Relaxed structures: Pnma SrRuO3(100) on Pm-3m ScPt(110)

1 cell of SrRuO3(100) on 3 of ScPt(110), with [001] along [1-11]; the film is strained by +2.4% and +2.1% in the plane and −2.5% along its normal. The learned potential PET-MAD placed the film on the substrate, for up to three pairs of terminations. DFT then relaxed up to 6 Å on each side of the interface, with the rest of the substrate held and the rest of the film rigid, and the same atoms of each slab alone.

The interface (30 O, 15 Pt, 10 Ru, 15 Sc and 10 Sr atoms), relaxed in r2SCAN+rVV10:
80
Lattice="3.2821 4.6415 0 -6.5641 4.6415 0 0 0 38.4" pbc="T T F"
Sc -3.279 4.632 6.988
Sc 0.003 4.632 6.988
Sc -3.279 9.274 6.988
Pt -1.641 2.309 7.245
Pt -4.923 6.95 7.245
Pt -1.641 6.95 7.245
Sc 0 2.311 9.334
Pt -4.927 4.631 9.289
Pt -1.644 4.631 9.289
Pt 1.637 4.631 9.289
Sc -3.282 6.952 9.334
Sc 0 6.953 9.334
Sc 0 0 11.623
Pt -1.641 2.321 11.623
Pt 1.641 2.321 11.623
Sc -3.282 4.641 11.623
Sc 0 4.641 11.623
Pt -1.641 6.962 11.623
Pt -4.947 4.775 13.816
Sc -3.307 2.394 13.858
Pt -1.729 4.722 13.854
Sc -3.301 7.029 13.931
Sc 0.056 2.508 14.012
Pt 1.796 4.855 13.971
Pt -1.63 7.167 15.912
Pt -1.915 2.808 16.056
Pt 2.063 3.024 16.189
Sc -0.053 4.917 16.255
Sc 0.137 1.365 16.948
Sc -3.4 4.945 16.852
O -5.278 4.472 17.538
O -0.276 4.827 18.115
O -2.895 4.926 18.813
O -0.093 1.959 18.855
Ru -1.452 3.448 18.927
Ru -4.73 5.88 18.978
Sr -1.473 6.98 19.128
Sr 1.742 4.564 19.42
O -2.541 2.288 20.147
O -5.431 4.426 20.299
O -4.149 7.081 20.506
O -0.574 4.332 20.7
Sr -3.072 4.643 21.637
O -1.626 6.731 21.749
Ru 0.182 5.816 21.787
Ru -3.069 8.165 21.795
Sr 0.217 2.321 21.91
O 2.026 4.929 21.86
O -2.338 2.64 22.949
O -5.23 4.653 22.987
O -3.986 7.229 23.299
O -0.331 4.728 23.366
Sr -1.421 7 24.381
O 0.027 2.087 24.482
Ru -1.432 3.504 24.502
O -2.892 4.92 24.522
Ru -4.714 5.824 24.502
Sr 1.839 4.649 24.622
O -2.537 2.342 25.692
O -5.442 4.396 25.692
O -0.519 4.396 26.008
O -4.178 6.983 26.008
Sr -3.084 4.649 27.078
O 2.031 4.92 27.179
Ru 0.209 5.824 27.199
O -1.614 6.729 27.218
Ru -3.073 8.145 27.199
Sr 0.22 2.359 27.319
O -2.346 2.611 28.389
O -5.251 4.666 28.389
O -0.328 4.666 28.705
O -3.987 7.253 28.705
Sr -1.421 7 29.775
O 0.027 2.087 29.876
Ru -1.432 3.504 29.895
O -2.892 4.92 29.915
Ru -4.714 5.824 29.895
Sr 1.839 4.649 30.016
O -2.537 2.342 31.086
O -4.178 6.983 31.402

The strained slab of Pnma SrRuO3(100) alone (30 O, 10 Ru and 10 Sr atoms), relaxed in r2SCAN+rVV10:
50
Lattice="3.2821 4.6415 0 -6.5641 4.6415 0 0 0 26.88" pbc="T T F"
O -5.681 4.491 6.85
O -0.5 4.826 6.972
Ru -1.44 3.601 7.948
Ru -4.862 5.742 7.89
O 0.024 2.225 7.991
Sr 1.794 4.726 8.02
O -3.061 4.814 7.976
Sr -1.571 6.99 7.999
O -2.57 2.241 9.081
O -4.002 7.178 9.177
O -5.449 4.648 9.501
O -0.659 4.438 9.678
Sr -3.131 4.678 10.631
Sr 0.215 2.311 10.719
O 1.942 4.877 10.715
Ru 0.172 5.827 10.732
O -1.631 6.782 10.705
Ru -3.124 8.159 10.721
O -2.332 2.634 11.878
O -5.351 4.542 12.047
O -4.106 7.116 12.124
O -0.369 4.745 12.315
Sr -1.458 6.981 13.319
O -0.009 2.068 13.42
Ru -1.469 3.485 13.44
Ru -4.751 5.806 13.44
O -2.928 4.902 13.46
Sr 1.802 4.63 13.56
O -2.573 2.323 14.631
O -5.478 4.377 14.631
O -0.555 4.377 14.946
O -4.214 6.965 14.946
Sr -3.121 4.63 16.016
O 1.995 4.902 16.117
Ru 0.172 5.806 16.137
Ru -3.11 8.127 16.137
O -1.65 6.71 16.157
Sr 0.183 2.34 16.257
O -2.382 2.593 17.327
O -5.288 4.647 17.327
O -0.364 4.647 17.643
O -4.023 7.234 17.643
Sr -1.458 6.981 18.713
O -0.009 2.068 18.814
Ru -1.469 3.485 18.834
Ru -4.751 5.806 18.834
O -2.928 4.902 18.853
Sr 1.802 4.63 18.954
O -2.573 2.323 20.024
O -4.214 6.965 20.34

The interface (30 O, 15 Pt, 10 Ru, 15 Sc and 10 Sr atoms), relaxed in r2SCAN+rVV10:
80
Lattice="3.2821 4.6415 0 -6.5641 4.6415 0 0 0 38.4" pbc="T T F"
Sc -3.279 4.632 7.201
Sc 0.003 4.632 7.201
Sc -3.279 9.274 7.201
Pt -1.641 2.309 7.458
Pt -4.923 6.95 7.458
Pt -1.641 6.95 7.458
Sc 0 2.311 9.547
Pt -4.927 4.631 9.502
Pt -1.644 4.631 9.502
Pt 1.637 4.631 9.502
Sc -3.282 6.952 9.547
Sc 0 6.953 9.547
Sc 0 0 11.836
Pt -1.641 2.321 11.836
Pt 1.641 2.321 11.836
Sc -3.282 4.641 11.836
Sc 0 4.641 11.836
Pt -1.641 6.962 11.836
Pt -1.649 4.792 13.916
Pt -4.857 4.649 14.034
Pt 1.552 4.63 14.04
Sc -3.215 2.318 14.149
Sc 0.003 2.185 14.179
Sc -3.244 7.096 14.276
Pt -0.927 3.531 16.156
Pt 1.639 2.507 16.298
Pt -1.505 6.315 16.337
Sc -3.415 4.575 16.356
Sc 1.147 5.67 16.988
Sc -2.912 8.441 17.394
O -0.292 1.019 17.867
O -4.136 4.063 18.056
O 0.427 6.085 18.875
Ru -1.387 6.977 19.067
Ru 1.841 4.583 19.228
Sr -1.494 3.474 19.314
O -3.213 7.846 19.315
Sr -4.752 5.912 19.509
O -2.08 5.558 20.313
O 0.674 3.478 20.371
O -0.511 0.966 20.757
O -4.056 3.498 20.758
Sr 0.222 5.864 21.805
Ru 0.226 2.393 21.946
O -1.581 3.282 21.949
Ru -3.026 4.709 21.924
O -4.502 6.127 21.962
Sr -2.988 8.197 22.039
O 0.993 3.845 23.09
O -1.919 5.906 23.09
O -0.286 1.253 23.486
O -3.924 3.84 23.474
Sr -1.378 3.574 24.527
Ru 1.894 4.719 24.647
Ru -1.388 7.04 24.647
O -3.211 7.944 24.628
O 0.434 6.136 24.667
Sr -4.681 5.864 24.768
O 0.789 3.557 25.838
O -2.116 5.611 25.838
O -0.475 0.97 26.154
O -4.134 3.557 26.154
Sr 0.242 5.864 27.224
Ru 0.253 2.398 27.344
Ru -3.03 4.719 27.344
O -4.489 6.136 27.325
O -1.57 3.302 27.364
Sr -3.019 8.216 27.465
O 0.98 3.827 28.535
O -1.925 5.881 28.535
O -0.284 1.24 28.85
O -3.943 3.827 28.85
Sr -1.378 3.574 29.92
Ru 1.894 4.719 30.041
Ru -1.388 7.04 30.041
O -3.211 7.944 30.021
O 0.434 6.136 30.061
Sr -4.681 5.864 30.162
O 0.789 3.557 31.232
O -2.116 5.611 31.232

The strained slab of Pnma SrRuO3(100) alone (30 O, 10 Ru and 10 Sr atoms), relaxed in r2SCAN+rVV10:
50
Lattice="3.2821 4.6415 0 -6.5641 4.6415 0 0 0 26.88" pbc="T T F"
O -0.495 1.196 6.935
O -3.925 3.622 6.934
Sr -1.58 3.3 7.933
Ru 1.855 4.63 7.933
Ru -1.471 6.982 7.933
O 0.204 5.824 8.005
O -3.276 7.864 8.032
Sr -4.801 5.708 8.078
O 0.712 3.323 9.079
O -2.323 5.468 9.079
O -0.601 0.95 9.663
O -4.123 3.44 9.663
Sr 0.165 5.768 10.557
Ru 0.202 2.325 10.727
O -1.589 3.288 10.744
Ru -3.094 4.656 10.727
O -4.576 6.025 10.73
Sr -3.101 8.112 10.797
O 0.988 3.787 11.881
O -1.977 5.884 11.881
O -0.318 1.256 12.319
O -3.928 3.809 12.319
Sr -1.398 3.558 13.319
Ru 1.873 4.703 13.44
Ru -1.409 7.024 13.44
O -3.231 7.928 13.42
O 0.414 6.12 13.46
Sr -4.702 5.848 13.56
O 0.769 3.541 14.631
O -2.136 5.595 14.631
O -0.495 0.954 14.946
O -4.154 3.541 14.946
Sr 0.222 5.848 16.016
Ru 0.232 2.382 16.137
Ru -3.05 4.703 16.137
O -4.509 6.12 16.117
O -1.59 3.286 16.157
Sr -3.039 8.2 16.257
O 0.96 3.811 17.327
O -1.945 5.865 17.327
O -0.304 1.224 17.643
O -3.963 3.811 17.643
Sr -1.398 3.558 18.713
Ru 1.873 4.703 18.834
Ru -1.409 7.024 18.834
O -3.231 7.928 18.814
O 0.414 6.12 18.853
Sr -4.702 5.848 18.954
O 0.769 3.541 20.024
O -2.136 5.595 20.024

The interface (30 O, 15 Pt, 10 Ru, 15 Sc and 10 Sr atoms), relaxed in r2SCAN+rVV10:
80
Lattice="3.2821 4.6415 0 -6.5641 4.6415 0 0 0 38.4" pbc="T T F"
Sc -3.279 4.632 6.764
Sc 0.003 4.632 6.764
Sc -3.279 9.274 6.764
Pt -1.641 2.309 7.021
Pt -4.923 6.95 7.021
Pt -1.641 6.95 7.021
Sc 0 2.311 9.11
Pt -4.927 4.631 9.065
Pt -1.644 4.631 9.065
Pt 1.637 4.631 9.065
Sc -3.282 6.952 9.11
Sc 0 6.953 9.11
Sc 0 0 11.399
Pt -1.641 2.321 11.399
Pt 1.641 2.321 11.399
Sc -3.282 4.641 11.399
Sc 0 4.641 11.399
Pt -1.641 6.962 11.399
Sc -3.32 2.348 13.621
Pt -1.64 4.634 13.644
Pt -4.912 4.712 13.606
Pt 1.645 4.72 13.657
Sc -3.3 7.03 13.701
Sc 0.057 2.316 13.795
Pt -1.823 2.268 15.731
Pt -1.639 7.099 15.674
Pt -4.641 7.283 15.912
Sc -0.02 4.622 16.016
Sc -3.26 4.712 16.151
Sc -0.047 0.474 16.633
Ru -1.203 3.403 18.02
O -2.852 4.639 18.085
O 0.003 1.766 18.194
Ru -4.66 5.656 18.165
Sr -1.333 6.855 18.655
O -0.402 4.509 19.477
O -3.809 7.12 19.467
O -5.141 4.449 19.781
O -2.394 2.355 19.858
Sr 0.249 2.147 20.755
Ru -3.059 7.99 20.95
Ru 0.285 5.621 20.977
Sr -2.997 4.468 21.085
O 2.08 4.726 21.083
O -1.565 6.538 21.09
O -0.502 4.138 22.176
O -4.158 6.772 22.159
O -5.398 4.219 22.531
O -2.476 2.086 22.559
Sr 1.88 4.44 23.575
O 0.069 1.878 23.715
Ru -1.391 3.295 23.696
O -2.851 4.712 23.676
Ru -4.673 5.616 23.696
Sr -1.38 6.792 23.816
O -0.287 4.457 24.886
O -3.945 7.044 24.886
O -2.304 2.403 25.202
O -5.21 4.457 25.202
Sr 0.261 2.15 26.272
O 2.072 4.712 26.412
Ru 0.25 5.616 26.392
O -1.572 6.52 26.373
Ru -3.032 7.937 26.392
Sr -3.043 4.44 26.513
O -0.477 4.187 27.583
O -4.136 6.775 27.583
O -2.495 2.133 27.899
O -5.4 4.187 27.899
Sr 1.88 4.44 28.969
O 0.069 1.878 29.109
Ru -1.391 3.295 29.089
O -2.851 4.712 29.07
Ru -4.673 5.616 29.089
Sr -1.38 6.792 29.21
O -0.287 4.457 30.28
O -3.945 7.044 30.28
O -2.304 2.403 30.595
O -5.21 4.457 30.595
Sr 0.261 2.15 31.666

The strained slab of Pnma SrRuO3(100) alone (30 O, 10 Ru and 10 Sr atoms), relaxed in r2SCAN+rVV10:
50
Lattice="3.2821 4.6415 0 -6.5641 4.6415 0 0 0 26.88" pbc="T T F"
O -2.832 4.746 6.949
Sr -1.421 6.742 6.887
O 0.15 2.002 6.991
Ru -1.256 3.322 7.149
Ru -4.702 5.759 7.149
O -0.174 4.687 7.702
O -3.774 7.233 7.702
O -2.535 2.33 8.046
O -5.21 4.221 8.046
Ru 0.272 5.6 9.389
O -1.581 6.517 9.425
Ru -3.062 7.957 9.389
O 2.035 4.668 9.511
Sr 0.187 2.055 9.56
Sr -3.075 4.403 9.603
O -0.538 4.158 10.583
O -4.152 6.713 10.583
O -2.487 2.134 10.966
O -5.411 4.201 10.966
Sr 1.874 4.44 12.041
O -2.857 4.712 12.142
O 0.062 1.878 12.181
Ru -1.397 3.295 12.162
Ru -4.679 5.616 12.162
Sr -1.386 6.791 12.282
O -0.293 4.457 13.352
O -3.952 7.044 13.352
O -2.311 2.403 13.668
O -5.216 4.457 13.668
Sr 0.255 2.15 14.738
O -1.579 6.52 14.839
O 2.066 4.712 14.878
Ru 0.244 5.616 14.858
Ru -3.038 7.937 14.858
Sr -3.049 4.44 14.979
O -0.484 4.187 16.049
O -4.143 6.774 16.049
O -2.502 2.133 16.365
O -5.407 4.187 16.365
Sr 1.874 4.44 17.435
O -2.857 4.712 17.536
O 0.062 1.878 17.575
Ru -1.397 3.295 17.555
Ru -4.679 5.616 17.555
Sr -1.386 6.791 17.676
O -0.293 4.457 18.746
O -3.952 7.044 18.746
O -2.311 2.403 19.061
O -5.216 4.457 19.061
Sr 0.255 2.15 20.132
